Relaxed structures from a DFT study of one H2O molecule in amorphous Al2SiO5

They can include metastable forms, forms that only their symmetry keeps from distorting, and reference structures, such as a clean host or a free molecule. Many lattices were held, and may come from another functional. Learned potentials proposed many of the starting structures, and made any amorphous part.

A cell of the film with one added H2O (28 Al, 2 H, 71 O and 14 Si atoms), relaxed in r2SCAN+rVV10:
115
Lattice="11.0831 -0.0884 0.2983 -0.0924 10.9986 0.2826 0.3009 0.2823 11.0026" pbc="T T T"
O 2.695 7.182 0.785
Si 1.614 8.383 0.806
O 4.791 0.03 1.003
O 0.138 1.481 0.97
Si 4.075 6.346 0.97
O 0.183 7.847 1.252
Al 6.715 7.795 1.277
Al 9.55 1.326 1.426
Al 1.674 1.977 1.411
O 8.905 10.672 1.364
O 9.507 4.868 1.725
O 5.193 7.234 1.695
O 7.114 3.335 1.847
O 2.132 9.532 1.81
Al 9.844 6.783 1.874
O 8.376 7.806 1.862
O 3.857 5.138 2.002
O 6.588 9.395 2.177
O 1.802 3.552 2.31
O 4.39 2.616 2.493
Al 8.359 9.47 2.462
Si 5.521 10.562 2.609
Si 3.392 3.835 2.749
O 6.53 0.754 2.867
Al 6.053 2.411 2.895
Al 8.538 3.895 2.864
O 2.079 0.938 2.966
O 9.187 2.16 2.977
Al 2.709 10.266 3.24
O 9.831 6.629 3.635
O 4.39 10.129 3.644
Al 0.87 4.186 3.816
O 7.685 5.099 3.853
O 1.276 5.841 4.041
O 8.864 9.77 4.052
O 3.199 3.995 4.348
Al 0.132 7.077 4.342
O 0.669 2.488 4.401
O 10.027 4.068 4.381
O 0.139 8.808 4.448
Si 1.397 0.908 4.546
O 6.577 2.896 4.526
Al 9.957 2.196 4.604
O 10.851 0.275 4.844
H 4.741 0.253 5.04
Al 9.07 5.587 4.951
O 2.129 10.297 4.964
O 5.263 6.017 5.136
Si 10.081 9.765 5.063
Al 6.577 4.636 5.186
O 4.907 1.042 5.602
Al 3.911 4.883 5.631
Al 6.845 1.544 5.695
H 4.064 1.496 5.78
O 6.772 8.186 5.784
O 4.023 8.259 5.773
O 8.757 1.914 5.863
O 6.958 10.826 5.91
O 10.201 6.493 6.039
O 1.95 1.267 6.086
Si 5.34 7.402 6.095
Al 2.563 9.057 6.226
O 7.853 5.175 6.298
O 5.221 3.926 6.382
Si 7.484 9.469 6.494
O 9.24 9.578 6.548
O 2.731 5.284 6.738
O 1.196 8.107 6.897
O 6.804 2.218 7.421
Si 1.136 1.26 7.498
Al 8.743 2.207 7.608
O 5.368 6.911 7.629
Al 10.649 6.986 7.64
O 11.129 2.364 7.837
O 2.762 9.819 7.84
Si 5.69 3.397 7.875
O 0.44 5.611 7.964
O 0.288 10.786 7.977
Al 8.031 5.191 8.099
O 7.391 9.36 8.102
O 9.179 3.809 8.194
Si 2.087 5.497 8.162
Al 1.154 9.149 8.443
Al 9.629 10.13 8.421
O 8.989 0.75 8.546
O 8.932 6.657 8.481
O 4.324 2.963 8.602
O 6.509 4.518 8.633
O 2.152 1.449 8.73
Al 10.902 3.86 8.773
O 10.553 8.39 8.797
O 2.007 4.027 8.945
O 2.752 6.734 8.914
Al 4.483 7.024 9.122
Si 2.936 2.718 9.413
Al 3.502 9.989 9.411
O 4.441 0.431 9.517
O 4.811 8.789 9.525
Al 6.523 9.26 9.596
Al 9.069 7.86 9.878
O 9.133 9.686 10.092
O 1.959 9.308 10.193
Al 8.66 0.308 10.354
O 10.753 4.165 10.467
O 4.868 6.115 10.533
O 7.313 7.992 10.53
O 6.782 10.835 10.457
Si 5.579 0.841 10.557
O 6.133 2.337 10.561
O 8.181 4.797 10.582
O 8.787 2.04 11.01
O 2.993 2.525 10.997
O 9.919 6.763 10.985
Al 7.489 3.275 11.103
Si 9.67 5.142 11.08

A cell of the film with one added H2O (28 Al, 2 H, 71 O and 14 Si atoms), relaxed in r2SCAN+rVV10:
115
Lattice="11.0831 -0.0884 0.2983 -0.0924 10.9986 0.2826 0.3009 0.2823 11.0026" pbc="T T T"
O 3.022 7.553 0.817
Si 1.677 8.451 0.764
O 4.768 0.02 0.89
Si 4.192 6.417 0.963
O 0.021 1.63 1.143
O 0.35 7.669 1.177
Al 6.804 7.772 1.272
Al 1.62 2.077 1.491
O 8.841 10.753 1.5
Al 9.399 1.409 1.586
O 1.867 9.725 1.732
O 9.45 4.894 1.758
O 5.458 6.931 1.797
O 7.012 3.325 1.879
O 3.633 5.225 1.864
Al 9.9 6.815 1.881
O 8.459 7.891 1.874
O 6.536 9.361 2.132
O 1.742 3.637 2.355
O 4.353 2.744 2.53
Al 8.273 9.52 2.526
Si 5.412 10.5 2.524
Si 3.337 3.952 2.726
Al 8.4 3.95 2.817
O 6.366 0.701 2.863
O 2.078 1.011 2.96
Al 5.979 2.372 2.965
O 9.102 2.286 3.108
Al 2.598 10.297 3.176
O 4.248 9.91 3.416
O 9.844 6.649 3.635
O 7.691 5.082 3.921
Al 0.982 4.314 3.958
O 1.314 6.003 4.118
O 8.75 9.885 4.115
O 3.131 4.174 4.324
O 0.752 2.563 4.45
Al 0.11 7.183 4.363
O 0.064 8.916 4.372
Si 1.423 0.965 4.554
Al 10.047 2.345 4.638
O 6.528 2.842 4.611
O 10.172 4.167 4.554
O 10.841 0.384 4.79
O 2.094 10.343 4.923
Al 9.105 5.602 4.98
Si 10.039 9.887 5.041
O 5.302 6.086 5.111
Al 6.57 4.654 5.257
Al 3.913 5.001 5.621
Al 7.111 1.67 5.84
O 4.027 8.292 5.752
O 6.767 8.309 5.771
O 8.898 2.026 5.96
O 10.158 6.614 6.043
O 6.85 10.963 6.004
O 1.937 1.276 6.101
Si 5.362 7.474 6.067
Al 2.586 9.123 6.173
O 7.887 5.17 6.331
O 5.189 4.046 6.404
Si 7.468 9.589 6.49
O 9.226 9.708 6.528
O 2.718 5.348 6.734
O 1.212 8.156 6.84
O 6.615 2.203 7.432
Si 1.157 1.24 7.504
O 5.398 6.959 7.592
Al 10.628 7.029 7.643
Al 9.274 2.247 7.673
O 2.779 9.865 7.798
O 11.13 2.377 7.875
Si 5.653 3.44 7.884
O 0.283 10.784 7.907
O 0.463 5.714 7.996
Al 8.062 5.188 8.129
O 7.486 9.405 8.105
Si 2.109 5.588 8.16
O 9.305 3.891 8.257
Al 1.173 9.177 8.373
Al 9.586 10.13 8.404
O 8.992 0.766 8.504
O 8.94 6.675 8.503
O 6.537 4.527 8.637
O 2.183 1.495 8.708
O 4.275 3.146 8.675
O 10.566 8.42 8.781
Al 11.037 3.958 8.862
O 1.926 4.073 8.912
O 2.804 6.787 8.935
Al 4.549 7.108 9.097
Al 3.556 10.053 9.35
O 4.508 0.5 9.419
Si 2.902 2.781 9.423
O 4.887 8.875 9.467
Al 6.608 9.361 9.61
Al 9.081 7.882 9.882
O 1.972 9.368 10.139
O 9.166 9.696 10.113
O 10.922 0.669 10.337
Al 8.901 0.393 10.376
O 6.887 10.928 10.446
Si 5.642 0.876 10.489
O 10.781 4.212 10.546
O 4.927 6.208 10.506
O 7.331 8.031 10.524
O 6.088 2.402 10.563
O 8.167 4.824 10.615
H 11.241 10.799 10.752
O 2.839 2.574 11.006
O 9.905 6.785 11.008
H 11.292 1.218 11.136
O 8.772 2.127 11.097
Al 7.437 3.313 11.114
Si 9.653 5.167 11.112

A cell of the film with one added H2O (28 Al, 2 H, 71 O and 14 Si atoms), relaxed in r2SCAN+rVV10:
115
Lattice="11.0831 -0.0884 0.2983 -0.0924 10.9986 0.2826 0.3009 0.2823 11.0026" pbc="T T T"
O 1.157 4.816 0.374
H 1.732 5.593 0.6
O 0.037 1.897 0.693
Al 1.314 2.983 0.759
O 2.687 6.991 0.859
Si 1.612 8.252 0.873
Si 4.132 6.189 1.002
O 0.19 7.628 1.223
Al 6.708 7.698 1.29
O 8.988 10.629 1.342
O 4.652 10.967 1.309
Al 9.552 1.315 1.361
O 9.438 4.743 1.668
O 5.239 7.036 1.777
O 7.129 3.163 1.879
O 3.87 4.894 1.913
Al 9.794 6.673 1.859
O 8.379 7.766 1.859
O 2.074 9.375 1.902
O 6.573 9.321 2.073
O 1.806 3.449 2.38
Al 8.332 9.452 2.429
O 4.458 2.462 2.615
Si 5.457 10.412 2.611
Si 3.406 3.623 2.752
O 6.524 0.553 2.896
Al 6.111 2.214 2.947
Al 8.573 3.757 2.878
O 9.22 2.014 2.984
O 2.171 0.854 3.174
Al 2.674 10.196 3.314
O 9.786 6.506 3.604
O 4.351 9.833 3.571
O 7.658 4.964 3.81
Al 1.041 4.103 3.938
O 8.781 9.788 4.038
O 1.242 5.806 4.07
O 3.114 3.959 4.323
Al 0.065 7.016 4.318
O 10.001 3.959 4.354
Si 1.445 0.8 4.619
Al 10.067 2.1 4.574
O 0.721 2.451 4.55
O 6.625 2.721 4.57
O 11.092 8.649 4.731
O 10.845 0.23 4.824
Al 9.051 5.468 4.918
Si 10.014 9.753 5.037
O 2.061 10.103 5.047
Al 6.56 4.544 5.141
O 5.278 5.977 5.091
Al 3.917 4.859 5.549
Al 7.152 1.509 5.738
O 6.732 8.17 5.775
O 8.914 1.801 5.901
O 3.986 8.14 5.869
O 10.132 6.426 6.013
O 6.77 10.821 6.008
Si 5.337 7.331 6.1
O 1.88 1.105 6.19
O 7.819 5.094 6.25
O 5.206 3.869 6.274
Al 2.534 8.952 6.289
Si 7.404 9.457 6.498
O 9.154 9.588 6.524
O 2.727 5.376 6.592
O 1.137 8.016 6.956
O 6.823 2.157 7.367
Si 1.045 1.121 7.549
Al 9.026 2.129 7.646
O 5.425 6.819 7.63
Al 10.563 6.951 7.604
Si 5.689 3.3 7.754
O 10.983 2.219 7.869
O 0.416 5.612 7.884
O 2.682 9.722 7.91
Al 7.967 5.114 8.039
Si 2.064 5.502 8.003
O 9.196 3.805 8.126
O 7.386 9.294 8.116
O 0.189 10.676 8.071
O 4.282 2.838 8.389
Al 9.512 10.019 8.435
O 8.855 6.577 8.463
Al 1.074 9.064 8.488
O 8.928 0.653 8.564
O 1.898 3.938 8.633
O 6.446 4.432 8.56
Al 10.927 3.854 8.661
O 2.035 1.394 8.783
O 10.45 8.315 8.8
O 2.781 6.584 8.918
Al 4.515 6.928 9.11
Si 2.912 2.699 9.208
O 4.785 8.708 9.521
Al 3.451 9.883 9.459
O 4.331 0.361 9.561
Al 6.492 9.204 9.611
Al 8.97 7.774 9.863
O 9.026 9.591 10.121
O 10.66 4.212 10.33
O 1.939 9.155 10.254
Al 8.598 0.235 10.358
O 6.708 10.789 10.448
O 4.9 6.05 10.535
O 7.234 7.894 10.532
Si 5.493 0.776 10.577
O 6.015 2.283 10.557
O 8.045 4.685 10.567
H 0.885 5.263 10.603
O 2.986 2.851 10.781
O 8.697 1.959 10.986
Si 9.516 5.068 11.039
O 9.801 6.679 10.976
Al 7.386 3.164 11.127

A cell of the film with one added H2O (28 Al, 2 H, 71 O and 14 Si atoms), relaxed in r2SCAN+rVV10:
115
Lattice="10.8393 -0.0528 -0.0692 -0.0423 11.0346 0.3796 -0.0398 0.3741 11.6081" pbc="T T T"
Al 4.542 9.609 0.371
O 4.22 0.303 0.535
O 2.989 8.886 0.509
Si 4.317 4.381 0.658
O 5.686 5.195 0.656
O 6.953 7.48 0.745
O 7.445 0.575 0.834
O 0.279 8.751 0.818
Al 9.791 9.823 0.844
O 10.228 0.43 0.939
Si 0.481 4.014 1.404
Si 1.724 8.951 1.509
O 0.218 5.527 1.745
O 10.128 2.958 1.783
O 5.454 9.469 1.887
O 6.961 2.907 2.021
O 1.795 3.289 1.974
Al 6.971 8.618 2.001
O 8.625 9.259 2.06
Si 7.264 1.365 2.173
Si 10.173 1.395 2.184
O 4.362 3.899 2.254
O 1.608 10.301 2.373
O 2.038 7.726 2.688
Al 4.506 10.9 2.705
O 3.331 1.204 3.036
O 8.706 1.226 3.023
Al 3.088 2.934 3.032
O 6.084 0.61 3.054
Al 6.014 3.885 3.051
Al 0.614 6.605 3.054
Al 1.891 0.157 3.439
O 0.275 1.045 3.534
O 6.74 5.314 3.585
O 10.255 7.521 3.684
O 7.268 7.924 3.673
Al 8.997 8.636 3.721
O 3.657 9.753 3.822
O 4.798 7.04 3.933
Al 3.353 7.982 3.942
O 1.466 5.564 4.178
Si 6.326 6.684 4.287
O 5.491 2.817 4.373
Al 9.377 0.795 4.729
O 3.001 3.526 4.785
O 9.019 10.006 4.805
Al 5.997 0.908 4.855
O 9.709 2.651 5.165
H 8.919 3.165 5.406
Si 1.925 4.737 5.425
O 7.648 1.127 5.585
H 10.499 3.083 5.618
O 5.426 10.252 5.586
O 2.086 10.855 5.553
Si 4.46 3.097 5.726
O 2.968 8.209 5.687
Al 3.637 9.917 5.723
O 6.757 6.539 5.884
O 4.674 1.465 5.998
O 5.071 4.524 6.204
O 0.785 4.066 6.378
O 2.753 5.655 6.498
O 10.298 11.154 6.49
Al 9.139 9.713 6.616
O 9.314 7.911 6.713
O 7.453 9.459 6.985
Al 1.086 10.701 7.016
Al 6.54 5.005 7.145
Al 7.53 7.672 7.075
Al 2.179 7.503 7.178
Al 7.565 1.696 7.323
O 3.584 3.001 7.276
O 7.266 3.404 7.276
Al 5.758 9.863 7.314
Al 3.674 1.07 7.483
O 1.09 8.984 7.495
O 3.934 10.306 7.526
O 1.898 0.93 7.669
Al 3.721 4.731 7.714
O 0.687 6.557 7.801
O 6.285 0.376 7.855
O 5.786 8.111 7.895
Al 0.78 4.803 8.029
O 7.719 6.143 8.083
Al 10.488 7.973 8.091
O 8.822 1.111 8.382
O 5.162 5.559 8.391
O 9.69 9.69 8.449
O 3.316 7.405 8.508
Si 4.843 7.153 8.819
O 0.259 3.146 8.903
O 2.36 4.689 8.955
Al 1.218 1.645 9.124
O 4.236 1.166 9.261
O 9.691 4.907 9.279
Si 5.75 0.484 9.397
Si 8.645 6.165 9.442
O 9.569 7.434 9.506
Si 9.588 10.929 9.454
O 0.233 0.384 9.682
O 6.622 1.63 10.05
Si 10.186 3.612 10.112
O 2.199 2.326 10.428
O 5.329 7.28 10.352
O 5.481 10.135 10.542
Al 2.336 4.162 10.639
O 7.661 5.935 10.69
O 9.115 2.707 10.768
Al 8.091 1.326 10.914
Al 3.814 1.828 10.899
O 8.802 10.7 10.925
O 4.265 3.467 11.252
O 0.515 4.205 11.286
Si 6.421 6.702 11.405
O 2.915 5.419 11.751

A cell of the film with one added H2O (28 Al, 2 H, 71 O and 14 Si atoms), relaxed in r2SCAN+rVV10:
115
Lattice="10.8393 -0.0528 -0.0692 -0.0423 11.0346 0.3796 -0.0398 0.3741 11.6081" pbc="T T T"
Al 4.533 9.615 0.353
O 4.196 0.289 0.512
O 2.969 8.889 0.517
Si 4.416 4.276 0.648
O 6.979 7.538 0.643
O 5.627 5.312 0.762
O 0.304 8.779 0.767
O 7.471 0.578 0.855
Al 9.8 9.866 0.856
O 10.255 0.458 0.975
Si 0.467 4.012 1.413
Si 1.728 8.959 1.549
O 0.255 5.546 1.687
O 10.097 2.988 1.824
O 5.463 9.477 1.86
O 6.997 2.932 2.044
O 1.761 3.266 1.989
Al 6.978 8.618 1.953
O 8.648 9.246 2.051
Si 7.257 1.386 2.176
Si 10.169 1.425 2.213
O 4.373 3.873 2.274
O 1.534 10.274 2.437
O 2.043 7.719 2.688
Al 4.512 10.914 2.683
O 6.08 0.627 3.048
O 3.316 1.207 3.01
Al 3.079 2.941 3.029
Al 0.644 6.56 3.047
O 8.701 1.213 3.051
Al 6.021 3.886 3.076
Al 1.883 0.186 3.457
O 0.234 1.06 3.587
O 6.749 5.307 3.607
O 7.265 7.897 3.612
O 10.26 7.448 3.652
Al 8.99 8.536 3.684
O 3.674 9.765 3.799
O 4.806 7.043 3.907
Al 3.377 7.994 3.932
O 1.485 5.493 4.125
Si 6.326 6.682 4.283
O 5.519 2.803 4.393
Al 9.3 0.552 4.663
O 3.005 3.499 4.784
O 9.04 9.843 4.828
Al 6.015 0.945 4.856
Si 1.899 4.703 5.415
O 7.728 1.149 5.548
O 5.462 10.274 5.573
O 2.115 10.897 5.555
Si 4.459 3.098 5.729
O 2.991 8.229 5.662
Al 3.66 9.934 5.716
O 6.757 6.574 5.876
O 4.694 1.471 6.015
O 5.042 4.549 6.167
O 0.782 4.053 6.369
O 2.734 5.686 6.443
O 10.268 11.166 6.455
Al 9.221 9.618 6.698
O 9.361 7.861 6.872
O 7.502 9.441 6.991
Al 1.077 10.723 6.991
Al 6.497 4.986 7.135
Al 2.131 7.51 7.11
Al 7.57 7.643 7.111
Al 7.6 1.705 7.308
O 3.574 3.011 7.271
O 7.14 3.362 7.332
Al 5.802 9.855 7.294
O 1.06 8.999 7.37
Al 3.674 1.068 7.474
O 3.964 10.312 7.514
O 1.894 0.925 7.684
Al 3.679 4.752 7.669
O 6.339 0.354 7.836
O 0.671 6.564 7.797
O 5.788 8.123 7.907
Al 0.737 4.82 7.959
O 7.651 6.078 8.069
Al 10.573 7.991 8.339
O 8.86 1.16 8.392
O 5.089 5.597 8.355
O 3.266 7.495 8.492
O 9.79 9.752 8.507
Si 4.797 7.184 8.798
O 0.267 3.186 8.94
O 2.317 4.744 8.898
Al 1.277 1.703 9.138
O 4.255 1.161 9.231
O 9.633 4.932 9.308
Si 5.754 0.445 9.358
Si 8.523 6.137 9.453
O 9.315 7.482 9.541
Si 9.641 11.004 9.487
O 0.262 0.495 9.765
H 1.899 8.19 9.825
O 0.93 8.187 9.932
O 6.604 1.573 10.061
Si 10.132 3.63 10.107
O 2.327 2.428 10.402
O 5.237 7.274 10.352
O 5.446 10.103 10.505
Al 2.183 4.222 10.552
O 7.519 5.847 10.674
O 9.082 2.721 10.791
H 0.66 8.477 10.837
Al 8.07 1.336 10.919
Al 3.945 1.885 10.885
O 8.832 10.738 10.941
O 0.466 4.207 11.293
O 4.682 3.349 11.371
Si 6.357 6.722 11.398
O 2.992 5.232 11.689

A cell of the film with one added H2O (28 Al, 2 H, 71 O and 14 Si atoms), relaxed in r2SCAN+rVV10:
115
Lattice="10.8393 -0.0528 -0.0692 -0.0423 11.0346 0.3796 -0.0398 0.3741 11.6081" pbc="T T T"
Al 4.377 9.951 0.424
Si 4.37 4.493 0.47
O 5.841 5.143 0.637
O 2.734 9.453 0.613
O 6.998 7.49 0.669
O 7.389 0.627 0.786
Al 9.681 9.895 0.914
O 4.135 0.533 1.031
O 0.174 8.853 0.972
O 10.212 0.454 1.058
Si 0.685 3.922 1.366
Si 1.589 9.166 1.687
O 10.251 3.005 1.835
O 1.979 3.058 1.758
O 5.406 9.519 1.811
O 0.583 5.407 1.878
O 6.91 2.89 1.965
O 4.278 4.125 2.041
Al 6.872 8.601 1.975
O 8.503 9.297 2.097
Si 7.216 1.36 2.174
Si 10.15 1.462 2.257
O 2.048 7.842 2.629
Al 5.938 4.034 2.786
O 1.367 10.307 2.794
Al 3.28 2.946 2.948
O 8.665 1.252 3.047
Al 0.707 6.681 3.043
Al 4.466 10.854 2.968
O 6.144 0.556 3.172
O 3.263 1.204 3.331
O 6.75 5.31 3.538
O 10.157 7.396 3.568
O 7.171 7.893 3.648
Al 1.799 0.29 3.712
O 0.127 1.138 3.735
Al 8.92 8.524 3.681
O 5.092 2.969 3.914
O 4.737 6.924 4.032
O 3.726 9.6 3.971
Al 3.204 7.772 4.111
Si 6.286 6.628 4.307
O 1.806 6.201 4.379
O 2.933 3.858 4.471
Al 9.424 0.513 4.66
O 8.958 9.822 4.862
Al 6.239 0.606 4.97
Si 4.388 3.054 5.387
Si 2.04 4.947 5.382
O 7.872 1.05 5.601
O 5.574 10.059 5.731
O 2.177 10.83 5.742
O 4.941 1.501 5.806
Al 3.732 9.814 5.813
O 6.812 6.453 5.889
O 3.06 8.16 5.887
O 5.18 4.215 6.204
O 0.785 4.313 6.178
O 10.375 11.008 6.462
O 3.191 2.867 6.59
O 2.956 5.602 6.589
Al 9.203 9.618 6.739
O 9.379 7.833 6.807
Al 6.638 4.879 7.086
Al 7.567 7.6 7.127
Al 3.668 1.184 7.194
O 7.542 9.416 7.233
Al 1.145 10.596 7.172
Al 7.775 1.696 7.33
O 7.477 3.376 7.267
Al 2.32 7.38 7.339
Al 5.83 9.854 7.522
Al 3.848 4.307 7.591
O 1.206 8.886 7.643
O 4.055 10.404 7.589
O 1.987 0.816 7.802
O 5.797 8.007 7.848
Al 0.906 4.692 7.9
O 0.828 6.47 7.94
O 6.396 0.448 7.974
O 7.73 6.089 8.153
Al 10.6 7.878 8.17
O 5.205 5.361 8.276
O 9.021 1.079 8.357
O 4.521 2.217 8.472
O 9.842 9.649 8.539
Si 4.958 6.919 8.726
O 3.437 7.362 8.718
O 2.5 4.409 8.801
O 0.389 3.051 8.893
Si 5.661 1.324 9.173
Al 1.325 1.543 9.233
O 9.763 4.795 9.193
Si 8.759 6.054 9.436
Si 9.679 10.902 9.531
O 9.649 7.344 9.55
O 0.299 0.331 9.838
O 6.855 2.065 9.889
Si 10.317 3.564 10.076
O 5.656 7.012 10.208
H 3.744 8.925 10.178
O 4.75 0.571 10.327
O 2.32 2.232 10.5
Al 2.464 4.093 10.523
O 4.585 9.156 10.626
H 5.098 8.298 10.658
O 9.311 2.663 10.835
O 7.934 5.79 10.802
Al 8.107 1.431 10.893
O 8.772 10.759 10.95
Al 3.845 1.84 11.243
O 4.336 3.502 11.175
O 0.64 4.212 11.237
O 3.047 5.538 11.417
Si 6.676 6.581 11.408

A cell of the film with one added H2O (28 Al, 2 H, 71 O and 14 Si atoms), relaxed in r2SCAN+rVV10:
115
Lattice="10.8393 -0.0528 -0.0692 -0.0423 11.0346 0.3796 -0.0398 0.3741 11.6081" pbc="T T T"
Al 4.587 9.951 0.379
Si 4.279 4.409 0.46
O 5.754 5.036 0.514
O 3.01 9.213 0.47
O 7.378 0.572 0.814
O 6.955 7.349 0.825
O 0.311 8.844 0.834
Al 9.747 9.804 0.883
O 10.181 0.389 1.008
O 4.202 0.467 0.978
Si 0.65 3.887 1.362
Si 1.769 9.106 1.505
O 1.959 3.034 1.747
O 10.241 2.935 1.83
O 0.545 5.367 1.891
O 5.46 9.51 1.904
O 6.92 2.875 1.975
O 4.274 4.073 2.043
Al 6.892 8.545 2.051
O 8.56 9.196 2.07
Si 7.208 1.341 2.183
Si 10.149 1.382 2.219
O 1.596 10.379 2.484
O 2.088 7.831 2.572
Al 5.931 4.004 2.799
Al 3.257 2.921 2.948
Al 4.483 10.811 2.948
O 8.67 1.217 3.039
Al 0.745 6.681 3.001
O 6.128 0.564 3.181
O 3.294 1.183 3.294
O 6.727 5.305 3.531
Al 1.851 0.186 3.582
O 10.235 7.427 3.569
O 0.146 0.988 3.655
O 7.209 7.867 3.714
Al 8.95 8.493 3.703
O 5.109 2.978 3.962
O 4.743 6.947 4.019
O 3.667 9.602 3.965
Al 3.196 7.758 4.103
O 1.84 6.204 4.346
Si 6.275 6.612 4.326
O 2.928 3.861 4.455
Al 9.395 0.502 4.643
O 8.933 9.813 4.856
Al 6.174 0.639 4.971
Si 4.353 3.082 5.407
Si 2.025 4.947 5.364
O 7.82 1.063 5.592
O 5.509 10.085 5.723
O 2.096 10.787 5.664
O 4.88 1.522 5.824
Al 3.672 9.816 5.805
O 6.743 6.444 5.919
O 3.03 8.148 5.879
O 0.741 4.319 6.12
O 5.127 4.234 6.26
O 10.299 11.035 6.474
O 3.122 2.891 6.578
O 2.897 5.588 6.607
Al 9.128 9.624 6.731
O 9.285 7.834 6.79
Al 7.476 7.62 7.138
Al 1.087 10.595 7.113
Al 3.595 1.216 7.186
Al 6.572 4.899 7.153
O 7.463 9.44 7.23
Al 7.69 1.698 7.323
O 7.402 3.383 7.332
Al 2.253 7.384 7.325
Al 5.748 9.884 7.519
Al 3.811 4.296 7.642
O 1.113 8.882 7.579
O 3.968 10.434 7.563
O 1.899 0.833 7.749
Al 0.883 4.684 7.848
O 0.749 6.457 7.905
O 5.714 8.045 7.884
O 6.29 0.494 7.954
Al 10.527 7.864 8.136
O 7.658 6.119 8.169
O 8.885 1.052 8.399
O 4.463 2.308 8.449
O 5.138 5.408 8.358
O 9.756 9.63 8.516
O 3.329 7.362 8.713
O 2.426 4.385 8.808
Si 4.851 6.982 8.789
O 0.288 3.064 8.852
Si 5.533 1.34 9.17
Al 1.208 1.537 9.179
O 9.651 4.796 9.23
Si 8.688 6.076 9.449
O 9.598 7.354 9.546
Si 9.586 10.867 9.514
O 0.2 0.32 9.808
O 6.713 1.97 10.001
Si 10.234 3.559 10.064
O 4.489 0.545 10.185
O 5.56 7.197 10.276
O 2.157 2.193 10.493
Al 2.37 4.051 10.525
H 5.75 8.634 10.548
O 9.249 2.62 10.814
O 7.834 5.834 10.79
O 5.866 9.618 10.781
Al 8.058 1.383 10.904
H 6.823 9.782 10.919
O 8.695 10.66 10.952
Al 3.662 1.749 11.233
O 4.18 3.41 11.181
O 0.561 4.19 11.235
O 2.956 5.48 11.438
Si 6.563 6.568 11.426

A cell of the film with one added H2O (28 Al, 2 H, 71 O and 14 Si atoms), relaxed in r2SCAN+rVV10:
115
Lattice="10.8393 -0.0528 -0.0692 -0.0423 11.0346 0.3796 -0.0398 0.3741 11.6081" pbc="T T T"
Al 4.433 9.541 0.511
O 4.132 0.234 0.585
Si 4.498 4.165 0.657
O 5.724 5.198 0.74
O 6.941 7.505 0.656
O 2.925 8.787 0.653
O 0.27 8.726 0.822
O 10.251 0.495 0.95
Al 9.858 9.851 0.856
O 7.62 0.628 1.025
Si 0.524 4.044 1.342
O 0.3 5.577 1.61
Si 1.656 8.922 1.618
O 10.141 3.031 1.752
O 1.811 3.249 1.854
Al 6.985 8.654 1.903
O 5.482 9.517 1.937
O 8.631 9.297 1.998
Si 10.222 1.483 2.193
O 6.994 2.993 2.159
Si 7.332 1.467 2.293
O 4.367 3.836 2.305
O 1.459 10.265 2.48
O 1.952 7.719 2.79
Al 4.553 10.957 2.758
O 3.347 1.22 3.024
Al 0.516 6.582 3.02
O 6.165 0.648 3.117
O 8.799 1.368 3.12
Al 2.999 2.955 3.079
Al 5.95 3.881 3.181
Al 1.934 0.182 3.465
O 0.298 1.126 3.574
O 6.671 5.34 3.646
O 10.123 7.475 3.584
O 7.246 7.973 3.57
Al 8.962 8.657 3.652
O 3.626 9.792 3.816
O 4.764 7.134 3.865
Al 3.298 8.017 3.965
O 1.185 5.556 4.19
Si 6.283 6.777 4.198
O 5.541 2.71 4.517
Al 9.504 0.695 4.673
O 2.644 3.474 4.691
O 9.138 9.991 4.758
Al 6.224 0.903 4.921
Si 1.715 4.637 5.342
O 7.914 1.165 5.597
O 5.415 10.36 5.573
O 2.132 10.919 5.579
O 2.974 8.267 5.712
Al 3.652 9.967 5.718
O 6.752 6.755 5.793
O 4.963 4.803 5.971
O 10.432 0.172 6.113
Si 5.332 3.191 6.104
O 0.614 4.064 6.391
O 2.556 5.666 6.395
O 5.6 1.529 6.575
O 6.922 3.593 6.641
Al 9.187 9.763 6.606
O 9.384 7.97 6.726
O 7.461 9.475 6.745
Al 6.467 5.332 6.894
Al 7.613 7.749 7.027
Al 1.192 10.808 7.077
O 4.021 3.028 7.246
Al 2.138 7.532 7.16
Al 5.817 9.862 7.307
Al 7.416 1.788 7.353
Al 3.698 4.814 7.459
O 4.012 10.416 7.494
Al 3.921 1.153 7.557
O 1.109 9.074 7.557
O 2.106 1.077 7.651
Al 0.789 4.868 7.92
O 0.68 6.638 7.894
O 5.865 8.14 7.94
O 7.728 6.163 7.962
Al 10.49 8.054 8.148
O 5.166 5.587 8.248
O 8.793 1.247 8.349
O 3.348 7.427 8.42
O 9.605 9.763 8.439
O 6.485 10.988 8.532
H 6.185 3.638 8.839
O 2.4 4.676 8.784
Si 4.857 7.159 8.788
O 6.813 2.903 8.875
O 0.323 3.203 8.938
Al 1.34 1.738 9.079
O 9.603 4.895 9.225
O 4.417 1.076 9.322
Si 8.59 6.171 9.377
Si 9.585 11.062 9.383
O 0.289 0.473 9.491
O 9.483 7.461 9.484
H 6.641 2.365 9.714
Si 5.748 11.158 9.937
Si 10.15 3.635 10.066
O 5.246 7.141 10.34
O 6.63 1.148 10.441
O 2.402 2.404 10.364
Al 2.228 4.199 10.464
O 7.582 5.911 10.597
O 5.275 9.83 10.647
O 9.095 2.721 10.751
Al 3.976 1.809 10.94
O 8.947 10.748 10.921
Al 8.239 1.265 11.097
O 0.502 4.246 11.216
O 4.829 3.215 11.428
Si 6.381 6.671 11.395
O 3.125 5.126 11.593
